Relaxed crystal structures

Y4MgP3 (P63/mmc), relaxed in r2SCAN:
{"group": "P6_3/mmc", "cell": {"a": 3.973, "c": 29.991}, "sites": [["Y", "4f", "1/3", "2/3", 0.0535], ["Y", "4e", 0, 0, 0.1607], ["Mg", "2c", "1/3", "2/3", 0.25], ["P", "2a", 0, 0, 0], ["P", "4f", "2/3", "1/3", 0.1106]]}

Y4AsP3 (R-3m), relaxed in r2SCAN:
{"group": "R-3m", "cell": {"a": 4.042, "c": 39.63}, "sites": [["As", "3a", 0, 0, 0], ["Y", "6c", 0, 0, 0.1255], ["Y", "6c", 0, 0, 0.3765], ["P", "3b", 0, 0, 0.5], ["P", "6c", 0, 0, 0.2492]]}

Sc4AsP3 (R-3m), relaxed in r2SCAN:
{"group": "R-3m", "cell": {"a": 3.787, "c": 37.152}, "sites": [["As", "3a", 0, 0, 0], ["Sc", "6c", 0, 0, 0.1256], ["Sc", "6c", 0, 0, 0.3768], ["P", "3b", 0, 0, 0.5], ["P", "6c", 0, 0, 0.249]]}

La4AsP3 (R-3m), relaxed in r2SCAN:
{"group": "R-3m", "cell": {"a": 4.315, "c": 42.297}, "sites": [["As", "3a", 0, 0, 0], ["La", "6c", 0, 0, 0.1254], ["La", "6c", 0, 0, 0.3763], ["P", "3b", 0, 0, 0.5], ["P", "6c", 0, 0, 0.2492]]}

Y4AsP3 (R-3m), relaxed in r2SCANh:
{"group": "R-3m", "cell": {"a": 4.04, "c": 39.602}, "sites": [["As", "3a", 0, 0, 0], ["Y", "6c", 0, 0, 0.1255], ["Y", "6c", 0, 0, 0.3765], ["P", "3b", 0, 0, 0.5], ["P", "6c", 0, 0, 0.2492]]}

La4AsP3 (R-3m), relaxed in r2SCANh:
{"group": "R-3m", "cell": {"a": 4.314, "c": 42.284}, "sites": [["As", "3a", 0, 0, 0], ["La", "6c", 0, 0, 0.1254], ["La", "6c", 0, 0, 0.3763], ["P", "3b", 0, 0, 0.5], ["P", "6c", 0, 0, 0.2492]]}

Lu4AsP3 (R-3m), relaxed in r2SCAN:
{"group": "R-3m", "cell": {"a": 3.93, "c": 38.537}, "sites": [["As", "3a", 0, 0, 0], ["Lu", "6c", 0, 0, 0.1255], ["Lu", "6c", 0, 0, 0.3766], ["P", "3b", 0, 0, 0.5], ["P", "6c", 0, 0, 0.2491]]}

Y4AsP3 (C2/m), relaxed in r2SCAN:
{"group": "C2/m", "cell": {"a": 13.412, "b": 4.043, "c": 7.006, "beta": 100.04}, "sites": [["As", "2a", 0, 0, 0], ["P", "2d", 0, 0.5, 0.5], ["P", "4i", 0.251, 0, 0.7496], ["Y", "4i", 0.1255, 0, 0.3789], ["Y", "4i", 0.3726, 0, 0.128]]}

Y4AsP3 (R-3m), relaxed in r2SCAN:
{"group": "R-3m", "cell": {"a": 4.042, "c": 79.294}, "sites": [["Y", "3a", 0, 0, 0], ["Y", "3b", 0, 0, 0.5], ["Y", "6c", 0, 0, 0.1255], ["Y", "6c", 0, 0, 0.249], ["Y", "6c", 0, 0, 0.3765], ["As", "6c", 0, 0, 0.3119], ["P", "6c", 0, 0, 0.0636], ["P", "6c", 0, 0, 0.1873], ["P", "6c", 0, 0, 0.4382]]}
